Relaxed structures: Pnma Ru4Si3(001) on P-6m2 WC(10-11)

4 cells of Ru4Si3(001) on 8 of WC(10-11), with [010] along [1-543]; the film is strained by +4.1% and +2.0% in the plane and −2.8% along its normal. The learned potential PET-MAD placed the film on the substrate, for up to three pairs of terminations. DFT then relaxed up to 6 Å on each side of the interface, with the rest of the substrate held and the rest of the film rigid, and the same atoms of each slab alone.

The interface (56 C, 64 Ru, 48 Si and 56 W atoms), relaxed in r2SCAN+rVV10:
224
Lattice="7.2623 -3.7887 0 1.4525 11.366 0 0 0 43.2" pbc="T T F"
C 4.355 -0.844 7.277
C 7.26 -0.844 7.277
C 2.902 2.945 7.277
C 5.807 2.945 7.277
C 1.45 6.734 7.277
C 4.355 6.734 7.277
C 7.26 6.734 7.277
C 2.902 10.522 7.277
W 5.812 -2.392 7.563
W 1.454 1.397 7.563
W 4.359 1.397 7.563
W 7.264 1.397 7.563
W 2.907 5.185 7.563
W 5.812 5.185 7.563
W 1.454 8.974 7.563
W 4.359 8.974 7.563
C 7.262 -2.931 9.119
C 2.904 0.858 9.119
C 5.809 0.858 9.119
C 1.452 4.646 9.119
C 4.357 4.646 9.119
C 7.262 4.646 9.119
C 2.904 8.435 9.119
C 5.809 8.435 9.119
W 4.357 -0.765 9.412
W 7.261 -0.765 9.412
W 2.904 3.023 9.412
W 5.809 3.023 9.412
W 1.452 6.812 9.412
W 4.357 6.812 9.412
W 7.261 6.812 9.412
W 2.904 10.601 9.412
C 2.903 -1.276 11.015
C 5.808 -1.276 11.015
C 1.451 2.513 11.015
C 4.356 2.513 11.015
C 7.261 2.513 11.015
C 2.903 6.301 11.015
C 5.808 6.301 11.015
C 1.451 10.09 11.015
W 7.262 -2.887 11.319
W 2.905 0.902 11.319
W 5.81 0.902 11.319
W 1.452 4.69 11.319
W 4.357 4.69 11.319
W 7.262 4.69 11.319
W 2.905 8.479 11.319
W 5.81 8.479 11.319
C 1.452 0.393 12.898
C 4.357 0.393 12.898
C 7.262 0.393 12.898
C 2.905 4.182 12.898
C 5.81 4.182 12.898
C 1.452 7.971 12.898
C 4.357 7.971 12.898
C 7.262 7.971 12.898
W 2.905 -1.223 13.211
W 5.81 -1.223 13.211
W 1.452 2.566 13.211
W 4.357 2.566 13.211
W 7.262 2.566 13.211
W 2.905 6.355 13.211
W 5.81 6.355 13.211
W 1.452 10.143 13.211
C 4.362 -1.728 14.791
C 7.259 -1.725 14.786
C 2.904 2.066 14.777
C 5.806 2.07 14.784
C 1.453 5.851 14.774
C 4.362 5.854 14.785
C 7.263 5.854 14.793
C 2.905 9.639 14.776
W 1.451 0.447 15.084
W 4.359 0.446 15.084
W 7.255 0.447 15.084
W 2.908 4.241 15.086
W 5.813 4.245 15.095
W 1.454 8.028 15.088
W 4.368 8.026 15.09
W 7.261 8.024 15.099
C 2.913 -0.048 16.611
C 1.441 3.734 16.642
C 2.916 7.524 16.642
C 5.803 -0.038 16.688
C 7.269 3.734 16.67
C 4.358 3.759 16.669
C 5.823 7.526 16.683
C 8.704 7.516 16.695
W 4.376 -1.663 17.009
W 7.248 -1.669 16.981
W 2.9 2.126 16.969
W 5.803 2.127 16.976
W 1.448 5.895 16.952
W 4.378 5.914 16.994
W 7.267 5.894 17.016
W 2.909 9.693 16.965
C 1.426 1.62 18.499
C 7.245 1.619 18.472
C 4.375 1.69 18.534
C 2.853 5.412 18.549
C 4.348 9.237 18.522
C 5.86 -2.16 18.624
C 5.828 5.363 18.594
C 1.475 9.136 18.572
W 2.889 0.048 18.755
W 7.321 3.737 18.84
W 1.438 3.762 18.801
W 4.28 3.852 18.84
W 2.93 7.557 18.791
W 5.81 0.061 18.894
W 5.838 7.576 18.865
W 1.468 11.347 18.856
Si 3.915 9.315 20.435
Ru 2.186 5.823 20.532
Ru 6.835 -1.78 20.62
Si 4.65 2.176 20.695
Ru 5.891 4.707 20.728
Ru 1.552 8.831 20.771
Si 7.205 6.785 20.862
Ru 3.249 0.147 21.038
Si 7.683 0.423 21.003
Ru 2.472 2.967 21.415
Ru 4.904 7.393 21.434
Si 4.665 -1.758 21.8
Ru 5.646 0.47 22.013
Si 7.499 3.417 22.028
Si 1.179 0.791 22.101
Si 3.796 5.175 22.064
Ru 7.5 7.927 22.818
Ru 3.752 9.795 22.791
Ru 4.98 3.181 22.852
Ru 1.144 5.143 22.951
Ru 2.508 7.489 23.194
Ru 7.441 -1.117 23.315
Ru 6.174 5.607 23.287
Ru 3.398 1.023 23.462
Si 5.004 7.743 23.905
Si 2.475 3.106 24.011
Si 1.27 9.425 23.983
Ru 4.736 -1.441 24.277
Si 6.03 1.033 24.252
Ru 3.599 5.108 24.448
Ru 0.918 0.159 24.472
Ru 7.221 3.214 24.486
Ru 3.475 9.065 25.448
Si 6.843 -1.844 25.501
Si 3.157 -0.022 25.527
Ru 4.571 2.562 25.505
Ru 0.899 4.413 25.514
Si 5.768 4.87 25.53
Si 2.162 6.749 25.484
Ru 6.972 7.305 25.469
Ru 5.511 0.018 26.669
Ru 1.88 1.912 26.669
Si 6.735 2.308 26.674
Si 3.104 4.202 26.674
Ru 8.053 4.753 26.669
Ru 4.422 6.648 26.669
Si 5.646 8.938 26.674
Si 2.015 10.832 26.674
Ru 6.449 -2.557 27.761
Ru 2.818 -0.662 27.761
Si 4.132 1.778 27.755
Si 0.501 3.672 27.755
Ru 5.36 4.074 27.761
Ru 1.729 5.968 27.761
Si 6.674 6.514 27.755
Si 3.043 8.408 27.755
Si 5.122 -0.713 28.948
Si 1.491 1.181 28.948
Si 7.664 4.023 28.948
Si 4.033 5.917 28.948
Ru 6.343 1.575 28.973
Ru 2.712 3.47 28.973
Ru 5.254 8.206 28.973
Ru 1.623 10.1 28.973
Ru 7.312 -0.957 29.978
Ru 3.681 0.937 29.978
Ru 6.223 5.673 29.978
Ru 2.592 7.567 29.978
Si 4.846 3.11 30.304
Si 1.215 5.004 30.304
Si 7.388 7.846 30.304
Si 3.757 9.74 30.304
Ru 4.677 -1.539 31.114
Ru 1.045 0.356 31.114
Ru 7.218 3.197 31.114
Ru 3.587 5.091 31.114
Ru 5.949 0.831 31.612
Ru 2.318 2.726 31.612
Ru 4.859 7.462 31.612
Ru 1.228 9.356 31.612
Si 7.228 -1.106 32.506
Si 3.597 0.789 32.506
Si 6.139 5.524 32.506
Si 2.508 7.419 32.506
Ru 4.952 3.303 32.737
Ru 1.321 5.197 32.737
Ru 7.494 8.039 32.737
Ru 3.863 9.933 32.737
Ru 5.055 -0.816 33.664
Ru 1.424 1.078 33.664
Ru 7.597 3.92 33.664
Ru 3.966 5.814 33.664
Si 6.403 1.673 33.774
Si 2.771 3.567 33.774
Si 5.313 8.303 33.774
Si 1.682 10.197 33.774
Ru 7.68 -0.256 34.883
Ru 4.048 1.638 34.883
Ru 6.59 6.374 34.883
Ru 2.959 8.268 34.883
Si 6.504 -2.444 35.03
Si 2.872 -0.55 35.03
Si 5.414 4.186 35.03
Si 1.783 6.081 35.03
Si 5.483 -0.044 35.929
Si 1.851 1.851 35.929
Ru 6.807 2.44 35.93
Ru 3.176 4.335 35.93
Si 8.024 4.692 35.929
Si 4.393 6.586 35.929
Ru 5.718 9.07 35.93
Ru 2.087 10.965 35.93

The strained slab of Pnma Ru4Si3(001) alone (64 Ru and 48 Si atoms), relaxed in r2SCAN+rVV10:
112
Lattice="7.2623 -3.7887 0 1.4525 11.366 0 0 0 28.8" pbc="T T F"
Si 1.063 4.353 6.815
Si 3.64 8.973 6.836
Ru 7.026 -1.529 6.912
Ru 3.301 0.079 6.927
Si 4.347 2.444 6.88
Ru 5.787 4.559 6.914
Ru 2.096 6.686 6.922
Si 6.74 6.828 6.964
Ru 1.406 9.448 7.599
Ru 6.15 1.132 7.709
Si 1.08 0.388 7.931
Ru 2.247 2.564 7.946
Si 3.553 4.957 7.868
Ru 4.648 7.099 7.903
Si 5.002 -1.062 8.136
Si 7.454 3.496 8.186
Ru 7.458 8.056 8.838
Ru 4.868 3.275 9.045
Ru 1.388 5.132 9.022
Ru 3.924 9.871 8.969
Ru 7.205 -0.888 9.443
Ru 3.809 0.853 9.42
Ru 6.365 5.562 9.379
Ru 2.454 7.598 9.422
Si 1.452 9.721 10.014
Si 6.088 1.085 10.176
Si 2.502 2.994 10.245
Si 4.98 7.625 10.207
Ru 1.114 0.431 10.442
Ru 3.693 5.22 10.493
Ru 4.685 -1.594 10.553
Ru 7.206 3.149 10.56
Si 6.902 -1.807 11.609
Si 3.258 0.106 11.6
Ru 4.551 2.577 11.611
Ru 1.007 4.445 11.6
Si 5.854 4.893 11.614
Si 2.166 6.767 11.615
Ru 7.143 7.261 11.559
Ru 3.474 9.192 11.58
Ru 5.576 0.057 12.76
Ru 1.944 1.951 12.76
Si 6.8 2.347 12.765
Si 3.168 4.241 12.765
Ru 8.117 4.793 12.76
Ru 4.486 6.687 12.76
Si 5.71 8.977 12.765
Si 2.079 10.871 12.765
Si 4.197 1.817 13.846
Si 0.566 3.711 13.846
Si 6.739 6.553 13.846
Si 3.108 8.447 13.846
Ru 6.514 -2.518 13.852
Ru 2.883 -0.623 13.852
Ru 5.425 4.113 13.852
Ru 1.794 6.007 13.852
Si 5.187 -0.674 15.039
Si 1.555 1.22 15.039
Si 7.728 4.062 15.039
Si 4.097 5.956 15.039
Ru 6.408 1.615 15.064
Ru 2.777 3.509 15.064
Ru 5.318 8.245 15.064
Ru 1.687 10.139 15.064
Ru 7.377 -0.918 16.069
Ru 3.746 0.976 16.069
Ru 6.287 5.712 16.069
Ru 2.656 7.607 16.069
Si 4.911 3.149 16.395
Si 1.279 5.043 16.395
Si 7.452 7.885 16.395
Si 3.821 9.779 16.395
Ru 4.741 -1.5 17.205
Ru 1.11 0.395 17.205
Ru 7.283 3.236 17.205
Ru 3.652 5.131 17.205
Ru 6.013 0.87 17.703
Ru 2.382 2.765 17.703
Ru 4.924 7.501 17.703
Ru 1.293 9.395 17.703
Si 7.293 -1.067 18.597
Si 3.662 0.828 18.597
Si 6.204 5.563 18.597
Si 2.572 7.458 18.597
Ru 5.017 3.342 18.828
Ru 1.386 5.237 18.828
Ru 7.559 8.078 18.828
Ru 3.928 9.972 18.828
Ru 5.12 -0.777 19.755
Ru 1.489 1.117 19.755
Ru 7.662 3.959 19.755
Ru 4.031 5.853 19.755
Si 6.467 1.712 19.865
Si 2.836 3.606 19.865
Si 5.378 8.342 19.865
Si 1.747 10.236 19.865
Ru 4.113 1.677 20.974
Ru 0.482 3.572 20.974
Ru 6.655 6.413 20.974
Ru 3.024 8.307 20.974
Si 6.568 -2.405 21.121
Si 2.937 -0.511 21.121
Si 5.479 4.225 21.121
Si 1.848 6.12 21.121
Ru 4.33 -2.257 22.021
Ru 0.699 -0.362 22.021
Si 5.547 -0.005 22.02
Si 1.916 1.89 22.02
Ru 6.872 2.479 22.021
Ru 3.241 4.374 22.021
Si 8.089 4.731 22.02
Si 4.458 6.626 22.02

The interface (56 C, 64 Ru, 48 Si and 56 W atoms), relaxed in r2SCAN+rVV10:
224
Lattice="7.2623 -3.7887 0 1.4525 11.366 0 0 0 43.2" pbc="T T F"
C 4.355 -0.844 7.266
C 7.26 -0.844 7.266
C 2.902 2.945 7.266
C 5.807 2.945 7.266
C 1.45 6.734 7.266
C 4.355 6.734 7.266
C 7.26 6.734 7.266
C 2.902 10.522 7.266
W 5.812 -2.392 7.552
W 1.454 1.397 7.552
W 4.359 1.397 7.552
W 7.264 1.397 7.552
W 2.907 5.185 7.552
W 5.812 5.185 7.552
W 1.454 8.974 7.552
W 4.359 8.974 7.552
C 7.262 -2.931 9.108
C 2.904 0.858 9.108
C 5.809 0.858 9.108
C 1.452 4.646 9.108
C 4.357 4.646 9.108
C 7.262 4.646 9.108
C 2.904 8.435 9.108
C 5.809 8.435 9.108
W 4.357 -0.765 9.401
W 7.261 -0.765 9.401
W 2.904 3.023 9.401
W 5.809 3.023 9.401
W 1.452 6.812 9.401
W 4.357 6.812 9.401
W 7.261 6.812 9.401
W 2.904 10.601 9.401
C 2.903 -1.276 11.004
C 5.808 -1.276 11.004
C 1.451 2.513 11.004
C 4.356 2.513 11.004
C 7.261 2.513 11.004
C 2.903 6.301 11.004
C 5.808 6.301 11.004
C 1.451 10.09 11.004
W 7.262 -2.887 11.308
W 2.905 0.902 11.308
W 5.81 0.902 11.308
W 1.452 4.69 11.308
W 4.357 4.69 11.308
W 7.262 4.69 11.308
W 2.905 8.479 11.308
W 5.81 8.479 11.308
C 1.452 0.393 12.887
C 4.357 0.393 12.887
C 7.262 0.393 12.887
C 2.905 4.182 12.887
C 5.81 4.182 12.887
C 1.452 7.971 12.887
C 4.357 7.971 12.887
C 7.262 7.971 12.887
W 2.905 -1.223 13.2
W 5.81 -1.223 13.2
W 1.452 2.566 13.2
W 4.357 2.566 13.2
W 7.262 2.566 13.2
W 2.905 6.355 13.2
W 5.81 6.355 13.2
W 1.452 10.143 13.2
C 4.352 -1.721 14.77
C 7.261 -1.729 14.758
C 2.91 2.066 14.774
C 5.811 2.064 14.785
C 4.358 5.846 14.784
C 7.259 5.846 14.77
C 1.455 5.851 14.771
C 2.902 9.64 14.763
W 1.454 0.451 15.069
W 4.361 0.454 15.082
W 7.264 0.451 15.076
W 2.91 4.238 15.081
W 5.806 4.232 15.087
W 1.453 8.023 15.075
W 4.355 8.021 15.081
W 7.253 8.022 15.067
C 2.908 -0.037 16.647
C 1.459 3.74 16.627
C 8.695 7.511 16.606
C 5.821 -0.058 16.654
C 4.365 3.73 16.67
C 7.257 3.73 16.683
C 2.915 7.532 16.661
C 5.793 7.538 16.674
W 7.259 -1.691 16.934
W 2.9 9.69 16.945
W 4.353 -1.668 16.961
W 2.916 2.115 16.98
W 5.816 2.105 17.01
W 1.457 5.919 16.971
W 4.359 5.925 17.006
W 7.249 5.899 16.954
C 1.442 9.206 18.424
C 5.8 -2.195 18.46
C 1.39 1.619 18.533
C 2.864 5.466 18.53
C 4.374 9.248 18.526
C 4.382 1.558 18.58
C 7.28 1.573 18.583
C 5.842 5.392 18.573
W 5.91 -0.091 18.817
W 2.81 0.03 18.794
W 1.467 3.779 18.756
W 4.352 3.798 18.811
W 1.457 11.312 18.775
W 7.274 3.786 18.853
W 5.805 7.616 18.866
W 2.821 7.661 18.86
Ru 0.645 2.223 20.527
Si 2.534 5.405 20.452
Ru 6.713 5.814 20.614
Si 4.678 9.606 20.612
Ru 4.359 0.679 20.719
Si 5.559 2.795 20.71
Ru 7.382 1.346 20.874
Ru 4.007 7.196 21.073
Si 8.035 7.755 21.088
Si 1.188 7.564 21.365
Ru 2.411 9.732 21.398
Ru 3.264 3.282 21.48
Si 5.813 -1.04 21.574
Si 2.092 0.791 21.735
Si 4.637 5.152 21.823
Ru 6.084 8.322 22.107
Si 1.096 3.508 22.757
Ru 6.225 3.766 22.758
Ru 2.267 5.791 22.824
Ru 7.297 -2.601 23.045
Ru 3.4 -0.704 22.991
Si 4.624 1.565 22.958
Si 7.121 6.123 22.973
Si 3.594 8.297 23.05
Ru 6.186 -0.028 23.77
Ru 2.546 1.931 23.919
Ru 4.907 6.345 23.903
Ru 1.419 8.415 23.863
Si 3.773 4.212 24.25
Si 5.088 -2.106 24.322
Si 1.412 -0.32 24.337
Si 7.624 2.508 24.36
Ru 7.685 7.12 25.031
Ru 5.201 2.393 25.051
Ru 1.472 4.275 25.053
Ru 4.092 8.999 25.138
Ru 7.505 -1.874 25.586
Ru 3.874 0.021 25.586
Ru 6.416 4.756 25.586
Ru 2.785 6.651 25.586
Si 6.241 0.106 26.394
Si 2.61 2.001 26.394
Si 5.151 6.737 26.394
Si 1.52 8.631 26.394
Ru 4.865 -2.454 26.72
Ru 1.234 -0.56 26.72
Ru 7.406 2.282 26.72
Ru 3.775 4.176 26.72
Ru 4.745 1.642 27.724
Ru 1.114 3.537 27.724
Ru 7.287 6.378 27.724
Ru 3.656 8.273 27.724
Si 7.05 -2.707 27.752
Si 3.418 -0.813 27.752
Si 5.96 3.923 27.752
Si 2.329 5.817 27.752
Ru 5.729 -0.857 28.937
Ru 2.097 1.037 28.937
Si 6.953 1.433 28.942
Si 3.321 3.327 28.942
Ru 4.639 5.773 28.937
Ru 1.008 7.668 28.937
Si 5.863 8.063 28.942
Si 2.232 9.958 28.942
Ru 6.667 -3.431 30.029
Ru 3.036 -1.537 30.029
Si 4.35 0.903 30.023
Si 0.719 2.797 30.023
Ru 5.578 3.199 30.029
Ru 1.947 5.093 30.029
Si 6.892 5.639 30.023
Si 3.261 7.533 30.023
Si 5.34 -1.587 31.216
Si 1.708 0.307 31.216
Ru 6.561 0.701 31.241
Ru 2.93 2.595 31.241
Si 7.881 3.148 31.216
Si 4.25 5.043 31.216
Ru 5.471 7.331 31.241
Ru 1.84 9.225 31.241
Ru 3.892 0.047 32.252
Ru 0.261 1.941 32.252
Ru 6.434 4.783 32.252
Ru 2.803 6.677 32.252
Si 5.043 2.179 32.682
Si 1.412 4.073 32.682
Si 7.585 6.915 32.682
Si 3.954 8.809 32.682
Ru 4.908 -2.402 33.382
Ru 1.277 -0.508 33.382
Ru 7.45 2.333 33.382
Ru 3.819 4.228 33.382
Ru 6.174 -0.031 33.819
Ru 2.543 1.864 33.819
Ru 5.085 6.599 33.819
Ru 1.454 8.494 33.819
Si 7.366 -2.122 34.684
Si 3.735 -0.227 34.684
Si 6.277 4.508 34.684
Si 2.646 6.403 34.684
Ru 5.149 2.392 35.089
Ru 1.518 4.286 35.089
Ru 7.69 7.128 35.089
Ru 4.059 9.022 35.089
Ru 5.347 -1.543 35.899
Ru 1.716 0.351 35.899
Ru 7.889 3.192 35.899
Ru 4.258 5.087 35.899
Si 6.617 0.782 35.967
Si 2.986 2.676 35.967
Si 5.528 7.412 35.967
Si 1.897 9.306 35.967

The strained slab of Pnma Ru4Si3(001) alone (64 Ru and 48 Si atoms), relaxed in r2SCAN+rVV10:
112
Lattice="7.2623 -3.7887 0 1.4525 11.366 0 0 0 28.8" pbc="T T F"
Ru 4.277 0.689 6.775
Ru 0.646 2.583 6.775
Si 5.468 2.946 6.808
Si 1.836 4.841 6.808
Ru 6.819 5.424 6.775
Ru 3.188 7.319 6.775
Si 8.009 7.682 6.808
Si 4.379 9.577 6.808
Si 5.681 -1.029 7.7
Si 2.051 0.866 7.7
Si 4.593 5.602 7.699
Si 0.961 7.495 7.7
Ru 6.976 1.402 7.828
Ru 3.346 3.297 7.827
Ru 5.887 8.032 7.827
Ru 2.256 9.928 7.828
Ru 7.06 -2.76 8.987
Ru 3.43 -0.866 8.987
Si 4.598 1.332 8.985
Si 0.967 3.226 8.985
Ru 5.971 3.87 8.987
Ru 2.34 5.765 8.987
Si 7.14 6.068 8.985
Si 3.509 7.962 8.985
Ru 6.074 -0.254 10.006
Ru 2.443 1.64 10.005
Ru 4.985 6.375 10.006
Ru 1.354 8.27 10.005
Si 4.89 -2.476 10.184
Si 1.259 -0.582 10.183
Si 7.432 2.26 10.184
Si 3.8 4.154 10.183
Ru 5.092 2.234 11.102
Ru 1.461 4.128 11.102
Ru 7.634 6.97 11.102
Ru 4.003 8.864 11.102
Ru 7.451 -2.034 11.619
Ru 3.82 -0.139 11.619
Ru 6.362 4.597 11.619
Ru 2.73 6.491 11.619
Si 6.187 -0.053 12.427
Si 2.555 1.841 12.427
Si 5.097 6.577 12.427
Si 1.466 8.471 12.427
Ru 7.352 2.122 12.752
Ru 3.721 4.016 12.752
Ru 6.263 8.752 12.752
Ru 2.632 10.646 12.752
Si 6.995 -2.867 13.784
Si 3.364 -0.973 13.784
Ru 4.691 1.483 13.757
Ru 1.06 3.377 13.757
Si 5.906 3.763 13.784
Si 2.275 5.657 13.784
Ru 7.233 6.218 13.757
Ru 3.602 8.113 13.757
Ru 5.674 -1.017 14.97
Ru 2.043 0.878 14.97
Si 6.898 1.273 14.975
Si 3.267 3.168 14.975
Ru 8.216 3.719 14.97
Ru 4.585 5.614 14.97
Si 5.809 7.904 14.975
Si 2.178 9.798 14.975
Si 4.296 0.743 16.056
Si 0.665 2.638 16.056
Ru 5.523 3.039 16.062
Ru 1.892 4.934 16.062
Si 6.837 5.479 16.056
Si 3.206 7.374 16.056
Ru 8.065 7.775 16.062
Ru 4.434 9.669 16.062
Si 5.285 -1.747 17.249
Si 1.654 0.147 17.249
Si 7.827 2.989 17.249
Si 4.196 4.883 17.249
Ru 6.507 0.541 17.274
Ru 2.875 2.435 17.274
Ru 5.417 7.171 17.274
Ru 1.786 9.066 17.274
Ru 7.469 -2.007 18.285
Ru 3.838 -0.113 18.285
Ru 6.38 4.623 18.285
Ru 2.749 6.517 18.285
Si 4.989 2.019 18.715
Si 1.358 3.913 18.715
Si 7.53 6.755 18.715
Si 3.899 8.649 18.715
Ru 7.396 2.174 19.415
Ru 3.764 4.068 19.415
Ru 6.306 8.804 19.415
Ru 2.675 10.698 19.415
Ru 6.12 -0.19 19.852
Ru 2.489 1.704 19.852
Ru 5.031 6.44 19.852
Ru 1.399 8.334 19.852
Si 7.312 -2.282 20.717
Si 3.681 -0.387 20.717
Si 6.223 4.349 20.717
Si 2.592 6.243 20.717
Ru 5.094 2.232 21.122
Ru 1.463 4.127 21.122
Ru 7.636 6.968 21.122
Ru 4.005 8.862 21.122
Ru 5.293 -1.703 21.932
Ru 1.662 0.191 21.932
Ru 7.835 3.033 21.932
Ru 4.204 4.927 21.932
Si 6.563 0.622 22
Si 2.932 2.516 22
Si 5.474 7.252 22
Si 1.843 9.146 22

The interface (56 C, 64 Ru, 48 Si and 56 W atoms), relaxed in r2SCAN+rVV10:
224
Lattice="7.2623 -3.7887 0 1.4525 11.366 0 0 0 43.2" pbc="T T F"
C 4.355 -0.844 7.391
C 7.26 -0.844 7.391
C 2.902 2.945 7.391
C 5.807 2.945 7.391
C 1.45 6.734 7.391
C 4.355 6.734 7.391
C 7.26 6.734 7.391
C 2.902 10.522 7.391
W 5.812 -2.392 7.677
W 1.454 1.397 7.677
W 4.359 1.397 7.677
W 7.264 1.397 7.677
W 2.907 5.185 7.677
W 5.812 5.185 7.677
W 1.454 8.974 7.677
W 4.359 8.974 7.677
C 7.262 -2.931 9.233
C 2.904 0.858 9.233
C 5.809 0.858 9.233
C 1.452 4.646 9.233
C 4.357 4.646 9.233
C 7.262 4.646 9.233
C 2.904 8.435 9.233
C 5.809 8.435 9.233
W 4.357 -0.765 9.526
W 7.261 -0.765 9.526
W 2.904 3.023 9.526
W 5.809 3.023 9.526
W 1.452 6.812 9.526
W 4.357 6.812 9.526
W 7.261 6.812 9.526
W 2.904 10.601 9.526
C 2.903 -1.276 11.129
C 5.808 -1.276 11.129
C 1.451 2.513 11.129
C 4.356 2.513 11.129
C 7.261 2.513 11.129
C 2.903 6.301 11.129
C 5.808 6.301 11.129
C 1.451 10.09 11.129
W 7.262 -2.887 11.433
W 2.905 0.902 11.433
W 5.81 0.902 11.433
W 1.452 4.69 11.433
W 4.357 4.69 11.433
W 7.262 4.69 11.433
W 2.905 8.479 11.433
W 5.81 8.479 11.433
C 1.452 0.393 13.012
C 4.357 0.393 13.012
C 7.262 0.393 13.012
C 2.905 4.182 13.012
C 5.81 4.182 13.012
C 1.452 7.971 13.012
C 4.357 7.971 13.012
C 7.262 7.971 13.012
W 2.905 -1.223 13.325
W 5.81 -1.223 13.325
W 1.452 2.566 13.325
W 4.357 2.566 13.325
W 7.262 2.566 13.325
W 2.905 6.355 13.325
W 5.81 6.355 13.325
W 1.452 10.143 13.325
C 4.355 -1.724 14.9
C 7.266 -1.724 14.884
C 2.907 2.067 14.92
C 5.806 2.061 14.899
C 7.261 5.846 14.881
C 1.454 5.85 14.898
C 4.353 5.853 14.904
C 2.91 9.645 14.898
W 1.465 0.457 15.203
W 4.353 0.453 15.21
W 7.264 0.452 15.198
W 2.908 4.234 15.218
W 5.8 4.232 15.2
W 1.456 8.023 15.197
W 4.356 8.026 15.202
W 7.26 8.022 15.189
C 7.251 3.72 16.737
C 1.465 11.318 16.742
C 5.801 -0.054 16.761
C 2.919 -0.034 16.816
C 1.476 3.75 16.775
C 4.349 3.75 16.842
C 2.9 7.535 16.765
C 5.811 7.512 16.771
W 4.353 -1.69 17.094
W 7.261 -1.672 17.059
W 5.801 2.123 17.108
W 1.452 5.903 17.099
W 4.353 5.911 17.108
W 7.263 5.895 17.051
W 2.912 9.706 17.101
W 2.917 2.13 17.166
C 5.81 -2.22 18.564
C 5.828 5.404 18.562
C 4.362 9.123 18.647
C 1.413 9.204 18.638
C 1.411 1.642 18.652
C 7.231 1.627 18.655
C 2.916 5.453 18.712
C 4.429 1.644 18.775
W 7.26 -3.769 18.859
W 5.815 -0.049 18.899
W 1.357 3.825 18.947
W 7.317 3.787 18.887
W 2.86 7.63 18.925
W 2.901 -0.05 19.004
W 5.874 7.512 18.953
W 4.396 3.852 19.061
Si 1.034 1.688 20.584
Ru 5.601 1.892 20.725
Ru 7.814 6.064 20.654
Si 3.119 5.806 20.751
Ru 4.383 8.558 20.834
Si 4.427 -0.764 20.898
Si 6.622 4.064 21.143
Si 2.905 10.491 21.095
Ru 2.255 3.631 21.214
Ru 6.701 -0.589 21.69
Ru 1.709 7.528 21.727
Si 6.623 7.981 21.718
Ru 3.011 0.997 21.821
Si 7.865 1.569 21.897
Ru 5.262 5.868 21.856
Si 4.367 3.527 22.007
Ru 0.209 0.469 22.693
Si 5.207 0.999 22.993
Si 7.864 5.815 23.019
Ru 4.049 -1.463 23.073
Si 1.382 2.675 23.13
Si 4.036 7.653 23.05
Ru 6.382 3.201 23.231
Ru 2.815 5.36 23.245
Si 6.187 -1.494 24.107
Si 2.518 0.273 24.073
Ru 3.626 2.628 24.129
Ru 6.369 7.398 24.101
Ru 2.711 9.363 24.091
Ru 7.357 0.705 24.189
Si 5.13 5.252 24.223
Si 1.538 7.132 24.203
Ru 4.713 0.14 25.226
Ru 1.027 1.869 25.207
Ru 7.331 4.938 25.217
Ru 3.734 6.935 25.305
Si 2.203 4.109 25.529
Si 8.473 7.107 25.5
Si 4.895 9.054 25.476
Si 5.854 2.262 25.553
Ru 5.727 -2.344 26.319
Ru 2.096 -0.449 26.319
Ru 4.638 4.286 26.319
Ru 1.007 6.181 26.319
Ru 6.998 0.024 26.837
Ru 3.366 1.919 26.837
Ru 5.908 6.655 26.837
Ru 2.277 8.549 26.837
Si 4.631 -0.062 27.645
Si 1 1.833 27.645
Si 7.173 4.674 27.645
Si 3.541 6.569 27.645
Ru 6.007 2.499 27.971
Ru 2.376 4.393 27.971
Ru 8.549 7.235 27.971
Ru 4.918 9.129 27.971
Ru 6.126 -1.597 28.976
Ru 2.495 0.297 28.976
Si 7.453 0.858 29.003
Si 3.822 2.752 29.003
Ru 5.037 5.033 28.976
Ru 1.406 6.927 28.976
Si 6.364 7.488 29.003
Si 2.733 9.383 29.003
Si 3.919 -1.388 30.193
Si 0.288 0.506 30.193
Ru 5.143 0.902 30.188
Ru 1.512 2.796 30.188
Si 6.461 3.348 30.193
Si 2.83 5.242 30.193
Ru 7.685 5.638 30.188
Ru 4.054 7.532 30.188
Si 6.522 -0.858 31.274
Si 2.891 1.036 31.274
Ru 7.836 1.582 31.28
Ru 4.205 3.476 31.28
Si 5.432 5.772 31.274
Si 1.801 7.666 31.274
Ru 6.746 8.212 31.28
Ru 3.115 10.106 31.28
Ru 4.294 -0.681 32.542
Ru 0.663 1.213 32.542
Si 5.532 1.631 32.469
Si 1.901 3.525 32.469
Ru 6.836 4.055 32.542
Ru 3.205 5.949 32.542
Si 8.074 6.367 32.469
Si 4.443 8.261 32.469
Ru 6.967 -0.03 33.468
Ru 3.336 1.864 33.468
Ru 5.877 6.6 33.468
Ru 2.246 8.495 33.468
Si 5.697 -2.396 33.615
Si 2.066 -0.502 33.615
Si 4.608 4.234 33.615
Si 0.977 6.128 33.615
Ru 5.915 2.344 34.71
Ru 2.284 4.239 34.71
Ru 8.457 7.08 34.71
Ru 4.826 8.974 34.71
Ru 4.698 0.075 35.146
Ru 1.067 1.969 35.146
Ru 7.24 4.811 35.146
Ru 3.609 6.705 35.146
Ru 6.004 -1.83 35.809
Ru 2.372 0.064 35.809
Si 7.339 0.641 35.785
Si 3.708 2.535 35.785
Ru 4.914 4.8 35.809
Ru 1.283 6.694 35.809
Si 6.25 7.271 35.785
Si 2.619 9.165 35.785
